Relaxed structures from a DFT study of these cases:
- a Ge dangling bond (backed by two Ge and one O) with added F near the interface of HfO2 on Ge(001)
- a Ge dangling bond (backed by two Ge and one O) near the interface of HfO2 on Ge(001)

They can include metastable forms and reference structures, such as a clean host or a free molecule. Learned potentials proposed many of the starting structures, and made any amorphous part.

A periodic cell (FGe88H4Hf37O86, charge -1), relaxed in r2SCAN:
216
Lattice="11.3521 0 0 0 11.3521 0 -0.0988 -0.4446 27.7928" pbc="T T T"
Ge 11.074 8.85 0.401
Ge 0.406 2.495 0.478
Ge 8.194 5.54 0.518
Ge 5.888 7.972 0.489
Ge 8.741 0.038 0.647
Ge 2.707 0.075 0.59
Ge 5.151 3.255 0.655
Ge 3.35 5.036 0.66
Ge 9.854 7.064 1.649
Ge 7.1 9.821 1.7
Ge 4.234 1.401 1.934
Ge 1.503 4.128 1.946
Ge 1.313 9.932 1.932
Ge 10.103 1.437 2.036
Ge 6.967 4.121 2.038
Ge 4.242 6.918 1.952
Ge 11.316 5.642 3.151
Ge 2.789 8.442 3.238
Ge 8.504 8.432 3.225
Ge 5.682 11.235 3.191
Ge 2.798 2.696 3.448
Ge 8.52 2.769 3.36
Ge 0.025 -0.055 3.482
Ge 5.68 5.624 3.466
Ge 7.094 1.27 4.699
Ge 9.935 4.255 4.713
Ge 1.383 7.003 4.666
Ge 9.889 9.823 4.732
Ge 4.247 9.859 4.659
Ge 4.238 4.154 4.79
Ge 7.107 7.09 4.774
Ge 1.435 1.327 4.906
Ge 5.692 2.725 6.14
Ge 2.793 5.585 6.131
Ge 11.32 8.401 6.123
Ge 11.325 2.807 6.176
Ge 8.518 5.648 6.158
Ge 5.64 8.481 6.176
Ge 2.889 11.223 6.231
Ge 8.5 11.248 6.157
Ge 7.104 4.168 7.543
Ge 4.212 6.991 7.548
F 4.247 9.829 7.548
Ge 4.291 1.355 7.609
Ge 9.893 1.355 7.567
Ge 1.404 4.21 7.6
Ge 9.941 7.017 7.611
Ge 1.372 9.81 7.558
Ge 7.111 9.86 7.599
Ge 5.633 5.562 8.943
Ge 5.678 -0.106 9.017
Ge 11.311 -0.108 8.952
Ge 2.854 2.787 8.989
Ge 8.503 2.781 9.004
Ge 0 5.608 9.032
Ge 2.805 8.415 8.985
Ge 8.543 8.47 9.018
Ge 1.407 1.312 10.326
Ge 7.061 7.011 10.325
Ge 7.103 1.343 10.415
Ge 9.963 4.164 10.425
Ge 4.221 9.822 10.403
Ge 4.241 4.203 10.463
Ge 1.374 7.04 10.473
Ge 9.951 9.879 10.503
Ge 8.523 5.659 11.742
Ge 2.795 -0.091 11.764
Ge 0.033 2.673 11.811
Ge 5.69 2.75 11.833
Ge 5.625 8.373 11.771
Ge 8.572 0.03 11.887
Ge 2.731 5.571 11.88
Ge -0.001 8.45 11.979
Ge 7.285 4.086 13.145
Ge 7.052 9.902 13.075
Ge 4.158 1.359 13.174
Ge 4.188 6.964 13.242
Ge 1.323 4.131 13.306
Ge 9.886 6.989 13.349
Ge 1.471 9.921 13.347
Ge 10.046 1.341 13.422
Ge 5.89 5.627 14.306
Ge 5.501 -0.19 14.438
Ge 10.814 5.088 14.54
Ge 8.184 8.35 14.546
Ge 9.124 3.282 14.617
Ge 3.176 8.726 14.628
Ge 2.62 2.537 14.682
O 6.754 7.212 14.716
Ge 0.258 0.077 14.909
O 4.379 9.987 15.246
O 1.479 1.333 15.536
H 6.305 0.474 15.575
O 5.836 5.183 16.026
H 11.259 5.352 15.964
O 3.525 2.841 16.132
O 2.574 8.451 16.234
O 8.72 2.996 16.333
O 7.982 8.794 16.261
O 10.868 10.798 16.347
O 2.983 5.627 16.36
O 8.445 5.916 16.678
Hf 6.557 7.099 16.861
O -0.012 7.908 17.021
O 4.933 8.043 17.211
O 4.299 0.525 17.333
Hf 1.81 6.897 17.43
O 8.058 0.483 17.48
O 5.765 3.009 17.502
Hf 7.478 4.163 17.468
Hf 3.965 4.395 17.547
O 2.056 10.64 17.538
Hf 3.991 9.791 17.557
Hf 2.401 1.307 17.703
Hf 6.182 1.083 17.948
O 0.235 5.643 17.928
Hf 0.224 9.708 18.038
O 2.175 3.327 18.11
Hf 9.802 6.711 18.195
Hf 8.148 9.808 18.15
O 6.084 10.26 18.192
O 5.81 5.604 18.372
Hf 9.709 1.546 18.491
O 7.586 7.69 18.53
O 0.475 1.203 18.569
O 9.835 8.614 18.841
O 9.834 10.893 18.842
O 2.784 5.673 18.894
O 1.849 8.323 18.897
O 8.013 2.692 18.98
O 10.435 3.468 18.967
O 8.297 5.234 18.973
Hf 0.878 4.265 19.292
O 3.932 9.882 19.575
O 2.863 1.12 19.745
O 5.734 0.958 19.851
O 4.23 3.753 19.859
Hf 6.759 6.422 19.936
O 0.563 10.211 20.061
O 7.731 10.172 20.128
O 10.209 6.135 20.178
Hf 9.039 4.004 20.47
O 5.943 8.15 20.508
O 10.06 1.371 20.599
Hf 5.728 10.229 20.573
Hf 0.977 0.856 20.652
O 1.238 2.874 20.825
Hf 3.387 5.429 20.846
Hf 2.403 9.097 20.752
Hf 4.412 2.077 20.882
O 1.229 5.446 21.009
Hf 9.567 10.393 20.951
O 7.827 5.418 21.341
O 3.331 7.354 21.331
O 5.349 5.774 21.48
O 10.442 3.917 21.911
Hf 10.97 6.746 21.931
O 9.533 8.574 21.897
O 4.167 9.544 22.038
O 2.011 10.842 21.981
O 8.048 3.002 22.06
O 0.89 8.321 22.134
O 5.427 0.319 22.213
O 8.364 0.136 22.35
O 10.899 -0.132 22.359
Hf 5.155 7.757 22.403
O 3.208 1.747 22.47
O 5.333 3.134 22.482
O 3.031 4.389 22.53
Hf 1.004 3.89 22.628
Hf 9.667 1.835 22.735
O 6.744 9.216 22.714
Hf 6.756 4.487 22.777
Hf 3.647 -0.123 23.291
O 0.352 2.049 23.391
O 9.535 6.438 23.352
O 6.769 6.7 23.373
Hf 0.598 9.88 23.449
O 0.639 5.724 23.52
Hf 8.379 8.204 23.637
Hf 6.809 -0.183 23.727
Hf 3.856 3.2 23.965
O 4.596 7.484 24.327
O 2.437 9.874 24.297
O 9.558 3.406 24.421
O 10.329 9.06 24.429
O 9.282 0.977 24.604
O 5.006 10.429 24.613
O 6.718 1.632 24.729
O 1.872 3.691 24.663
O 7.392 4.541 24.731
O 4.905 4.727 24.739
O 3.115 1.395 24.913
O 7.97 9.885 24.883
O 0.29 -0.142 25.13
Hf 9.38 5.382 25.065
Hf 1.137 1.72 25.241
Hf 6.088 6.309 25.292
Hf 1.458 5.736 25.438
O 8.131 7.004 25.46
Hf 8.257 2.447 25.627
Hf 3.682 8.88 25.556
Hf 9.713 10.633 25.584
O 2.181 7.536 25.677
O 11.011 5.738 26.161
O 11.181 2.474 26.639
O 5.24 7.819 26.641
O 8.64 4.122 26.944
O 2.631 4.967 26.891
H 0.284 8.067 26.868
O 8.498 0.602 26.97
H 5.525 2.421 27.032
O 3.384 9.965 27.222
O 1.572 0.9 27.568
O 6.702 6.059 27.594
O 9.852 9.789 27.571

A periodic cell (FGe88H4Hf37O86, charge +1), relaxed in r2SCAN:
216
Lattice="11.3521 0 0 0 11.3521 0 -0.0988 -0.4446 27.7928" pbc="T T T"
Ge 11.095 8.822 0.358
Ge 0.432 2.468 0.467
Ge 8.21 5.513 0.506
Ge 5.9 7.947 0.482
Ge 2.741 0.048 0.573
Ge 8.762 0.015 0.639
Ge 5.153 3.206 0.61
Ge 3.358 5.001 0.64
Ge 9.88 7.031 1.613
Ge 7.114 9.799 1.684
Ge 4.245 1.378 1.935
Ge 1.523 4.093 1.948
Ge 4.253 6.884 1.936
Ge 1.365 9.885 1.883
Ge 10.13 1.412 2.025
Ge 6.982 4.049 1.981
Ge 11.33 5.613 3.126
Ge 2.809 8.411 3.238
Ge 8.535 8.406 3.183
Ge 5.705 11.213 3.181
Ge 8.53 2.733 3.34
Ge 5.678 5.527 3.399
Ge 0.098 11.264 3.413
Ge 2.828 2.676 3.452
Ge 1.399 6.968 4.642
Ge 9.989 9.783 4.642
Ge 7.103 1.236 4.688
Ge 9.95 4.22 4.683
Ge 7.146 6.963 4.655
Ge 4.276 9.843 4.666
Ge 4.261 4.118 4.807
Ge 1.453 1.299 4.885
Ge 5.666 8.316 6.022
Ge 8.625 11.231 6.031
Ge 2.806 5.581 6.118
Ge 8.537 5.609 6.141
Ge 0.007 8.375 6.101
Ge 5.709 2.684 6.163
Ge -0.022 2.78 6.163
Ge 2.893 11.218 6.224
Ge 7.424 9.506 7.223
Ge 7.094 4.17 7.54
Ge 4.218 7.005 7.542
Ge 9.902 1.327 7.564
Ge 4.15 1.465 7.632
Ge 1.355 4.254 7.576
Ge 9.941 7.016 7.588
Ge 1.394 9.8 7.551
F 6.18 10.737 7.95
Ge 5.626 5.57 8.942
Ge -0.016 -0.104 8.952
Ge 8.503 2.786 8.98
Ge 2.741 2.871 9.022
Ge -0.029 5.621 9.031
Ge 2.78 8.399 8.986
Ge 8.562 8.427 9.069
Ge 5.317 0.269 9.396
Ge 7.031 7.003 10.341
Ge 1.368 1.336 10.356
Ge 9.944 4.168 10.436
Ge 7.135 1.434 10.502
Ge 4.214 4.234 10.465
Ge 1.35 7.041 10.485
Ge 4.126 9.797 10.471
Ge 9.958 9.908 10.499
Ge 2.726 -0.069 11.814
Ge 0.002 2.694 11.838
Ge 8.508 5.669 11.755
Ge 5.62 8.386 11.787
Ge 8.567 0.024 11.915
Ge 5.654 2.812 11.883
Ge 2.716 5.588 11.897
Ge -0.017 8.471 11.991
Ge 7.033 9.917 13.093
Ge 4.131 1.378 13.188
Ge 7.266 4.127 13.174
Ge 1.299 4.154 13.323
Ge 4.165 6.987 13.253
Ge 10.026 1.362 13.444
Ge 9.87 7 13.359
Ge 1.428 9.933 13.395
Ge 5.862 5.657 14.324
Ge 5.486 -0.161 14.45
Ge 9.101 3.304 14.629
Ge 10.793 5.108 14.566
Ge 8.169 8.36 14.557
Ge 3.166 8.748 14.641
Ge 2.599 2.565 14.697
O 6.73 7.238 14.711
Ge 0.238 0.108 14.948
O 4.368 10.01 15.235
O 1.462 1.365 15.543
H 6.312 0.496 15.569
O 5.806 5.202 16.029
H 11.245 5.365 15.992
O 3.565 2.879 16.089
O 2.566 8.465 16.234
O 8.695 3.001 16.324
O 2.974 5.644 16.344
O 7.986 8.81 16.258
O 10.842 10.832 16.374
O 8.435 5.923 16.662
Hf 6.55 7.11 16.873
O -0.013 7.923 17.019
O 4.927 8.062 17.194
O 4.299 0.542 17.338
Hf 1.806 6.907 17.428
O 8.061 0.493 17.491
O 5.762 3.022 17.504
Hf 7.47 4.17 17.483
Hf 3.964 4.41 17.532
O 2.052 10.645 17.53
Hf 3.995 9.807 17.573
Hf 2.397 1.301 17.755
O 0.232 5.644 17.904
Hf 6.185 1.098 17.966
O 2.176 3.331 18.078
Hf 0.224 9.716 18.061
Hf 9.803 6.721 18.19
Hf 8.148 9.821 18.163
O 6.082 10.274 18.187
O 5.817 5.617 18.369
Hf 9.715 1.546 18.511
O 7.584 7.704 18.527
O 0.475 1.199 18.591
O 9.835 8.619 18.846
O 2.781 5.674 18.882
O 1.848 8.331 18.897
O 9.831 10.897 18.869
O 8.014 2.704 18.979
O 10.44 3.473 18.958
O 8.302 5.251 18.968
Hf 0.885 4.271 19.277
O 3.932 9.889 19.582
O 2.861 1.115 19.765
O 5.734 0.963 19.863
O 4.225 3.752 19.852
Hf 6.764 6.432 19.941
O 0.578 10.22 20.069
O 7.723 10.173 20.134
O 10.222 6.135 20.162
Hf 9.055 4.022 20.465
O 5.941 8.156 20.509
O 10.068 1.388 20.616
Hf 5.724 10.235 20.585
Hf 0.967 0.861 20.695
O 1.247 2.884 20.808
Hf 3.392 5.43 20.839
Hf 2.402 9.097 20.758
Hf 4.413 2.086 20.892
O 1.238 5.449 21.001
Hf 9.557 10.382 20.967
O 7.84 5.431 21.338
O 3.336 7.354 21.326
O 5.356 5.772 21.472
O 10.45 3.953 21.909
Hf 10.971 6.739 21.925
O 9.526 8.563 21.898
O 4.165 9.542 22.045
O 2.008 10.839 22.002
O 8.058 3.01 22.051
O 0.889 8.316 22.13
O 5.424 0.317 22.224
O 10.893 -0.15 22.363
O 8.36 0.136 22.354
Hf 5.154 7.753 22.401
O 3.206 1.747 22.474
O 5.337 3.137 22.489
O 3.042 4.397 22.529
Hf 1.013 3.899 22.61
Hf 9.66 1.834 22.731
O 6.743 9.21 22.72
Hf 6.768 4.486 22.764
Hf 3.646 -0.126 23.298
O 0.361 2.038 23.346
O 9.537 6.434 23.35
O 6.769 6.689 23.375
O 0.647 5.732 23.519
Hf 0.603 9.867 23.452
Hf 8.379 8.194 23.64
Hf 6.805 -0.194 23.733
Hf 3.856 3.201 23.966
O 4.597 7.47 24.328
O 2.439 9.861 24.31
O 9.572 3.394 24.414
O 10.332 9.049 24.433
O 9.283 0.972 24.605
O 1.862 3.687 24.648
O 5.006 10.418 24.617
O 6.713 1.621 24.735
O 7.399 4.522 24.723
O 4.898 4.713 24.775
O 3.106 1.393 24.916
O 7.972 9.876 24.888
O 0.292 -0.144 25.125
Hf 9.389 5.375 25.052
Hf 1.131 1.722 25.204
Hf 6.091 6.291 25.285
Hf 1.457 5.731 25.429
O 8.135 6.984 25.466
Hf 3.695 8.867 25.547
Hf 8.255 2.446 25.61
Hf 9.716 10.625 25.574
O 2.19 7.524 25.708
O 11.013 5.736 26.163
O 11.208 2.465 26.642
O 5.252 7.794 26.643
H 0.31 8.055 26.823
O 8.655 4.103 26.938
O 2.61 4.923 26.891
O 8.508 0.585 26.98
H 5.492 2.336 26.99
O 3.46 9.955 27.23
O 1.588 0.865 27.58
O 6.716 6.036 27.612
O 9.868 9.765 27.571

A periodic cell (FGe88H4Hf37O86, charge +1), relaxed in r2SCAN:
216
Lattice="11.3521 0 0 0 11.3521 0 -0.0988 -0.4446 27.7928" pbc="T T T"
Ge 11.094 8.692 0.44
Ge 0.314 2.38 0.465
Ge 8.129 5.478 0.531
Ge 5.84 7.912 0.483
Ge 2.62 -0.009 0.626
Ge 5.11 3.161 0.611
Ge 3.275 4.898 0.568
Ge 8.797 11.198 0.682
Ge 9.811 6.966 1.674
Ge 7.062 9.738 1.704
Ge 4.19 1.327 1.909
Ge 1.442 4.037 1.91
Ge 4.167 6.792 1.855
Ge 6.906 4.04 2.027
Ge 1.275 9.832 1.971
Ge 10.057 1.344 2.065
Ge 11.272 5.54 3.14
Ge 2.733 8.275 3.17
Ge 8.466 8.371 3.229
Ge 5.648 11.187 3.176
Ge 2.792 2.65 3.416
Ge 8.467 2.696 3.353
Ge 5.616 5.567 3.43
Ge -0.012 11.215 3.503
Ge 4.22 9.68 4.533
Ge 1.327 6.912 4.649
Ge 7.058 1.209 4.699
Ge 9.892 4.189 4.707
Ge 9.838 9.763 4.749
Ge 4.192 4.122 4.789
Ge 7.059 7.032 4.759
Ge 1.376 1.353 4.865
Ge 2.529 10.851 5.861
Ge 5.725 2.75 6.105
Ge 2.778 5.578 6.126
Ge 11.234 8.282 6.098
Ge 11.299 2.793 6.214
Ge 8.49 5.61 6.153
Ge 5.63 8.456 6.16
Ge 8.477 11.225 6.158
F 3.805 0.116 7.14
Ge 4.202 7.002 7.535
Ge 1.258 9.665 7.546
Ge 9.877 1.328 7.572
Ge 1.407 4.216 7.601
Ge 7.1 4.183 7.555
Ge 9.882 6.973 7.619
Ge 7.074 9.874 7.604
Ge 4.64 1.639 7.962
Ge -0.023 -0.111 8.934
Ge 8.537 2.809 8.997
Ge 0.014 5.632 9.029
Ge 5.65 5.609 8.95
Ge 2.816 8.417 8.971
Ge 8.526 8.48 9.019
Ge 2.837 2.853 9.067
Ge 5.877 -0.055 9.198
Ge 1.42 1.304 10.322
Ge 7.076 7.037 10.35
Ge 9.985 4.197 10.423
Ge 4.256 9.854 10.352
Ge 7.261 1.416 10.544
Ge 4.278 4.271 10.496
Ge 1.401 7.068 10.479
Ge 9.976 9.89 10.496
Ge 2.853 -0.069 11.718
Ge 8.557 5.698 11.746
Ge 0.056 2.709 11.781
Ge 5.728 2.798 11.849
Ge 5.643 8.418 11.773
Ge 2.769 5.634 11.912
Ge 8.688 0.046 11.97
Ge 0.048 8.501 11.979
Ge 4.189 1.384 13.127
Ge 7.315 4.14 13.148
Ge 7.074 9.958 13.085
Ge 1.347 4.156 13.269
Ge 4.211 7.038 13.285
Ge 9.934 7.036 13.34
Ge 1.552 9.983 13.322
Ge 10.152 1.408 13.461
Ge 5.926 5.691 14.303
Ge 5.538 -0.106 14.449
Ge 10.859 5.131 14.518
Ge 8.238 8.408 14.53
Ge 2.722 2.629 14.623
Ge 9.158 3.343 14.6
O 6.809 7.275 14.7
Ge 3.224 8.814 14.671
Ge 0.457 0.211 14.894
O 4.397 10.104 15.268
H 6.324 0.585 15.572
O 1.672 1.435 15.58
O 3.882 3.265 15.707
H -0.029 5.392 15.938
O 5.894 5.279 16.026
O 8.081 8.879 16.244
O 8.72 3.072 16.29
O 3.046 5.815 16.263
O 2.576 8.559 16.252
O 11.055 10.831 16.262
O 8.503 6 16.652
Hf 6.63 7.179 16.853
O -0.021 7.963 17.032
O 5.024 8.176 17.154
O 4.342 0.68 17.449
Hf 7.513 4.233 17.446
Hf 4.062 4.517 17.358
Hf 1.858 6.958 17.415
O 8.078 0.6 17.527
O 5.798 3.112 17.512
Hf 4.105 9.899 17.618
O 2.136 10.676 17.597
O 2.341 3.333 17.884
O 0.294 5.673 17.869
Hf 2.408 1.284 17.976
Hf 0.311 9.768 17.969
Hf 6.236 1.231 18.095
Hf 8.144 9.921 18.114
Hf 9.864 6.768 18.169
O 6.158 10.388 18.178
O 5.835 5.72 18.345
O 7.66 7.796 18.516
Hf 9.724 1.603 18.584
O 0.481 1.32 18.653
O 9.928 10.902 18.669
O 2.855 5.66 18.801
O 10.461 3.551 18.911
O 8.304 5.316 18.941
O 1.919 8.376 18.879
O 8.01 2.772 18.97
O 9.974 8.631 19.031
Hf 0.994 4.229 19.134
O 4.055 9.929 19.632
O 2.833 1.089 19.937
Hf 6.792 6.518 19.924
O 5.798 0.98 19.999
O 4.225 3.705 19.973
O 0.607 10.304 20.02
O 10.236 6.145 20.08
O 7.89 10.234 20.155
Hf 9.123 4.154 20.429
O 5.991 8.227 20.542
O 10.025 1.483 20.643
O 1.197 2.92 20.737
Hf 2.441 9.145 20.726
Hf 9.826 9.934 20.701
Hf 3.402 5.424 20.796
Hf 5.852 10.292 20.755
Hf 0.867 0.916 20.888
O 1.298 5.412 20.868
Hf 4.418 2.067 21.036
O 7.872 5.543 21.314
O 3.333 7.381 21.263
O 5.365 5.801 21.432
O 9.394 8.341 21.847
O 10.47 4.376 21.92
Hf 10.879 6.622 21.922
O 8.085 3.125 21.978
O 0.772 8.303 21.95
O 4.123 9.579 22.072
O 1.903 10.84 22.081
O 10.702 10.962 22.26
O 5.303 0.361 22.376
Hf 5.088 7.783 22.389
O 3.106 1.781 22.533
Hf 0.982 3.939 22.508
O 8.047 0.334 22.559
O 3.022 4.457 22.559
Hf 9.407 1.694 22.684
O 5.303 3.152 22.659
Hf 6.761 4.541 22.694
O 6.664 9.293 22.735
O 0.271 1.93 23.024
O 6.695 6.751 23.347
Hf 3.525 -0.13 23.387
O 9.497 6.401 23.436
Hf 0.559 9.729 23.394
O 0.756 5.83 23.454
Hf 8.309 8.153 23.654
Hf 6.67 -0.201 23.927
Hf 3.712 3.256 24.029
O 2.406 9.652 24.228
O 4.517 7.465 24.31
O 9.491 3.357 24.424
O 10.294 8.924 24.396
O 1.622 3.625 24.553
O 7.25 4.642 24.629
O 9.598 0.909 24.668
O 4.862 10.45 24.747
O 2.826 1.352 24.919
O 7.982 9.868 24.901
O 6.94 1.525 25.011
Hf 0.836 1.667 25.008
O 4.682 4.727 24.969
O 0.36 -0.321 25.076
Hf 9.227 5.343 25.087
Hf 5.985 6.279 25.264
Hf 1.361 5.675 25.401
O 8.032 7.011 25.482
Hf 3.588 8.793 25.6
Hf 9.776 10.476 25.588
Hf 8.554 2.248 25.816
O 2.146 7.418 25.843
O 10.917 5.675 26.112
O 10.968 2.275 26.629
O 5.205 7.789 26.647
O 2.431 4.681 26.833
O 8.563 4.074 26.94
O 8.625 0.419 27.023
H 5.518 2.291 27.018
H 0.389 7.896 26.955
O 3.293 9.886 27.264
O 1.424 0.751 27.643
O 6.66 6.009 27.621
O 9.885 9.608 27.593

A periodic cell (FGe88H4Hf37O86, net moment 1 μB), relaxed in r2SCAN:
216
Lattice="11.3521 0 0 0 11.3521 0 -0.0988 -0.4446 27.7928" pbc="T T T"
Ge 11.073 8.845 0.395
Ge 0.403 2.49 0.467
Ge 8.19 5.54 0.512
Ge 5.889 7.975 0.483
Ge 8.741 0.036 0.646
Ge 2.71 0.076 0.581
Ge 5.154 3.259 0.653
Ge 3.346 5.034 0.659
Ge 9.847 7.058 1.64
Ge 7.096 9.821 1.696
Ge 4.233 1.403 1.927
Ge 1.492 4.121 1.938
Ge 4.236 6.928 1.94
Ge 1.319 9.93 1.921
Ge 10.109 1.434 2.03
Ge 6.965 4.131 2.036
Ge 11.306 5.635 3.142
Ge 2.787 8.443 3.245
Ge 8.512 8.441 3.215
Ge 5.689 11.244 3.187
Ge 8.519 2.768 3.34
Ge 2.809 2.709 3.437
Ge 5.654 5.622 3.457
Ge 0.016 11.275 3.47
Ge 7.099 1.273 4.674
Ge 9.929 4.25 4.703
Ge 1.375 6.997 4.651
Ge 7.109 7.079 4.739
Ge 9.877 9.823 4.739
Ge 4.249 9.865 4.67
Ge 4.239 4.151 4.802
Ge 1.426 1.332 4.863
Ge 5.7 2.708 6.149
Ge 2.789 5.601 6.118
Ge -0.022 8.401 6.108
Ge 5.656 8.457 6.147
Ge 8.481 -0.094 6.163
Ge -0.014 2.808 6.176
Ge 8.517 5.661 6.16
Ge 2.857 11.243 6.199
Ge 7.091 4.2 7.529
Ge 4.201 7.024 7.533
Ge 1.402 9.796 7.543
Ge 4.265 1.333 7.592
Ge 9.926 1.343 7.553
F 7.11 1.357 7.603
Ge 1.409 4.221 7.588
Ge 9.948 7.029 7.597
Ge 7.084 9.84 7.582
Ge 5.636 5.6 8.943
Ge -0.005 -0.106 8.952
Ge 5.711 -0.062 9.008
Ge 2.833 2.77 8.986
Ge 8.486 2.761 8.971
Ge -0.011 5.604 9.034
Ge 2.793 8.406 9.01
Ge 8.521 8.456 9.016
Ge 1.402 1.319 10.34
Ge 7.067 7.007 10.34
Ge 7.118 1.357 10.443
Ge 4.245 4.198 10.429
Ge 9.947 4.152 10.408
Ge 4.239 9.841 10.352
Ge 1.364 7.029 10.466
Ge 9.946 9.883 10.472
Ge 2.802 -0.096 11.763
Ge 0.028 2.687 11.828
Ge 5.679 2.753 11.847
Ge 8.533 5.656 11.763
Ge 5.618 8.386 11.766
Ge 8.577 0.02 11.906
Ge 2.744 5.564 11.876
Ge -0.005 8.461 11.973
Ge 7.279 4.085 13.143
Ge 7.044 9.902 13.075
Ge 4.154 1.356 13.172
Ge 4.188 6.976 13.226
Ge 1.326 4.14 13.308
Ge 1.467 9.928 13.335
Ge 10.043 1.348 13.42
Ge 9.893 6.995 13.353
Ge 5.885 5.633 14.314
Ge 5.503 -0.183 14.45
Ge 9.118 3.292 14.629
Ge 10.82 5.098 14.557
Ge 8.179 8.352 14.554
Ge 3.175 8.732 14.636
Ge 2.62 2.539 14.694
O 6.762 7.205 14.713
Ge 0.261 0.086 14.924
O 4.377 9.992 15.236
O 1.478 1.339 15.538
H 6.314 0.472 15.584
O 5.827 5.183 16.023
H 11.268 5.352 15.984
O 3.545 2.848 16.12
O 2.569 8.451 16.229
O 8.712 2.993 16.33
O 7.981 8.797 16.261
O 10.869 10.791 16.346
O 2.983 5.627 16.358
O 8.446 5.912 16.675
Hf 6.557 7.097 16.869
O -0.008 7.906 17.024
O 4.933 8.048 17.192
O 4.302 0.527 17.338
Hf 1.811 6.894 17.433
O 8.063 0.484 17.491
O 5.765 3.01 17.506
Hf 7.476 4.159 17.481
Hf 3.966 4.395 17.549
O 2.058 10.637 17.535
Hf 3.997 9.794 17.573
Hf 2.403 1.298 17.735
O 0.236 5.637 17.922
Hf 6.186 1.084 17.963
O 2.177 3.324 18.098
Hf 0.228 9.703 18.05
Hf 9.804 6.707 18.198
Hf 8.15 9.809 18.159
O 6.085 10.262 18.187
O 5.814 5.606 18.368
Hf 9.713 1.542 18.511
O 7.583 7.692 18.531
O 0.475 1.198 18.579
O 9.836 8.609 18.841
O 2.784 5.668 18.892
O 1.856 8.324 18.895
O 9.837 10.888 18.853
O 8.012 2.695 18.983
O 10.434 3.468 18.969
O 8.296 5.239 18.976
Hf 0.881 4.26 19.291
O 3.936 9.881 19.584
O 2.862 1.113 19.757
O 5.735 0.954 19.861
O 4.228 3.749 19.859
Hf 6.758 6.423 19.942
O 0.575 10.21 20.064
O 7.728 10.169 20.132
O 10.212 6.13 20.176
Hf 9.044 4.013 20.475
O 5.94 8.149 20.511
O 10.061 1.372 20.609
Hf 5.729 10.228 20.591
Hf 0.972 0.852 20.677
O 1.24 2.872 20.822
Hf 3.388 5.426 20.848
Hf 2.404 9.095 20.759
Hf 4.415 2.078 20.893
O 1.231 5.442 21.008
Hf 9.56 10.388 20.963
O 7.83 5.424 21.346
O 3.331 7.35 21.332
O 5.35 5.77 21.48
O 10.444 3.926 21.915
Hf 10.972 6.741 21.933
O 9.53 8.57 21.899
O 4.163 9.542 22.046
O 2.01 10.839 21.993
O 8.049 3.005 22.059
O 0.889 8.317 22.135
O 5.423 0.318 22.223
O 10.898 -0.141 22.362
O 8.36 0.135 22.353
Hf 5.151 7.753 22.407
O 3.204 1.746 22.474
O 5.334 3.132 22.488
O 3.034 4.388 22.532
Hf 1.007 3.889 22.625
Hf 9.661 1.835 22.74
O 6.739 9.218 22.713
Hf 6.757 4.486 22.778
Hf 3.644 -0.123 23.3
O 0.352 2.042 23.378
O 9.535 6.436 23.355
O 6.767 6.7 23.376
O 0.642 5.724 23.521
Hf 0.598 9.873 23.455
Hf 8.377 8.199 23.64
Hf 6.805 -0.186 23.736
Hf 3.855 3.198 23.97
O 4.589 7.478 24.329
O 2.434 9.87 24.305
O 9.557 3.399 24.42
O 10.327 9.055 24.433
O 9.276 0.972 24.605
O 5.005 10.425 24.619
O 6.713 1.631 24.734
O 1.867 3.686 24.661
O 7.393 4.538 24.731
O 4.904 4.723 24.746
O 3.111 1.391 24.916
O 7.967 9.879 24.886
O 0.286 -0.145 25.13
Hf 9.38 5.378 25.064
Hf 1.133 1.717 25.232
Hf 6.087 6.305 25.291
Hf 1.456 5.733 25.437
O 8.132 6.997 25.464
Hf 8.254 2.444 25.627
Hf 3.681 8.875 25.557
Hf 9.71 10.628 25.584
O 2.179 7.532 25.691
O 11.01 5.733 26.164
O 11.173 2.466 26.632
O 5.247 7.822 26.638
O 8.638 4.117 26.946
O 2.628 4.95 26.889
H 0.282 8.059 26.861
O 8.495 0.598 26.974
H 5.528 2.432 27.029
O 3.395 9.96 27.229
O 1.572 0.899 27.563
O 6.697 6.058 27.597
O 9.851 9.785 27.576
